Relaxed crystal structures

NaMn4O8 (I4/m), relaxed in r2SCAN:
{"group": "I4/m", "cell": {"a": 9.692, "c": 2.881}, "sites": [["Na", "2a", 0, 0, 0], ["Mn", "8h", 0.3509, 0.1681, 0], ["O", "8h", 0.1518, 0.1991, 0], ["O", "8h", 0.5447, 0.1642, 0]]}

NaMn4O8 (F-43m), relaxed in r2SCAN:
{"group": "F-43m", "cell": {"a": 8.222}, "sites": [["Na", "4a", 0, 0, 0], ["Mn", "16e", 0.6238, 0.6238, 0.6238], ["O", "16e", 0.3917, 0.3917, 0.3917], ["O", "16e", 0.8557, 0.8557, 0.8557]]}

NaMn4O8 (C2/m), relaxed in r2SCAN:
{"group": "C2/m", "cell": {"a": 9.834, "b": 5.791, "c": 6.566, "beta": 120.34}, "sites": [["Na", "2a", 0, 0, 0], ["Mn", "2c", 0, 0, 0.5], ["Mn", "2d", 0, 0.5, 0.5], ["Mn", "4f", 0.25, 0.25, 0.5], ["O", "4i", 0.2255, 0, 0.6709], ["O", "4i", 0.276, 0, 0.3317], ["O", "8j", 0.0286, 0.2357, 0.3249]]}

NaMn4O8 (C2/m), relaxed in r2SCAN:
{"group": "C2/m", "cell": {"a": 10.043, "b": 5.674, "c": 6.549, "beta": 119.92}, "sites": [["Na", "2a", 0, 0, 0], ["Mn", "2c", 0, 0, 0.5], ["Mn", "2d", 0, 0.5, 0.5], ["Mn", "4f", 0.25, 0.25, 0.5], ["O", "4i", 0.221, 0, 0.6706], ["O", "4i", 0.2601, 0, 0.3207], ["O", "8j", 0.0299, 0.246, 0.3302]]}

NaMn2AsO6 (R3), relaxed in r2SCAN:
{"group": "R3", "cell": {"a": 4.98, "c": 14.581}, "sites": [["Na", "3a", 0, 0, 0.362], ["Mn", "3a", 0, 0, 0.6359], ["As", "3a", 0, 0, 0.1581], ["Mn", "3a", 0, 0, 0.8363], ["O", "9b", 0.3152, 0.0216, 0.2346], ["O", "9b", 0.6703, 0.9367, 0.7582]]}

NaMn3O6 (Cmmm), relaxed in r2SCAN:
{"group": "Cmmm", "cell": {"a": 6.878, "b": 10.001, "c": 2.911}, "sites": [["Na", "2b", 0.5, 0, 0], ["Mn", "2a", 0, 0, 0], ["Mn", "4f", 0.25, 0.25, 0.5], ["O", "8p", 0.1955, 0.1282, 0], ["O", "4j", 0, 0.313, 0.5]]}

NaMn3B2O9 (C2/m), relaxed in r2SCAN:
{"group": "C2/m", "cell": {"a": 9.244, "b": 5.353, "c": 5.925, "beta": 89.72}, "sites": [["Na", "2d", 0, 0.5, 0.5], ["Mn", "2b", 0, 0.5, 0], ["Mn", "4e", 0.25, 0.25, 0], ["B", "4i", 0, 0, 0.2642], ["O", "2c", 0, 0, 0.5], ["O", "4i", 0.1556, 0, 0.1773], ["O", "8j", 0.9217, 0.2372, 0.1838], ["O", "4i", 0.6659, 0, 0.1751]]}

NaMn4O8 (C2/m), relaxed in r2SCAN:
{"group": "C2/m", "cell": {"a": 11.771, "b": 3.85, "c": 6.112, "beta": 107.6}, "sites": [["Na", "2b", 0, 0.5, 0], ["Mn", "4i", 0.2066, 0, 0.2995], ["Mn", "4i", 0.1055, 0, 0.6947], ["O", "4i", 0.1324, 0, 0.0025], ["O", "4i", 0.2658, 0, 0.6556], ["O", "4i", 0.059, 0, 0.3667], ["O", "4i", 0.3651, 0, 0.298]]}

NaMn3O6 (Cmcm), relaxed in r2SCAN:
{"group": "Cmcm", "cell": {"a": 8.475, "b": 5.072, "c": 11.359}, "sites": [["Na", "4c", 0, 0.6781, 0.25], ["Mn", "4a", 0, 0, 0], ["Mn", "8e", 0.3345, 0, 0], ["O", "8f", 0, 0.3674, 0.0914], ["O", "16h", 0.3322, 0.3291, 0.0852]]}

NaMn4O8 (C2/m), relaxed in r2SCAN+U:
{"group": "C2/m", "cell": {"a": 9.897, "b": 5.83, "c": 6.574, "beta": 120.34}, "sites": [["Na", "2a", 0, 0, 0], ["Mn", "2c", 0, 0, 0.5], ["Mn", "2d", 0, 0.5, 0.5], ["Mn", "4f", 0.25, 0.25, 0.5], ["O", "4i", 0.2251, 0, 0.6707], ["O", "4i", 0.2767, 0, 0.3331], ["O", "8j", 0.0298, 0.2326, 0.3236]]}
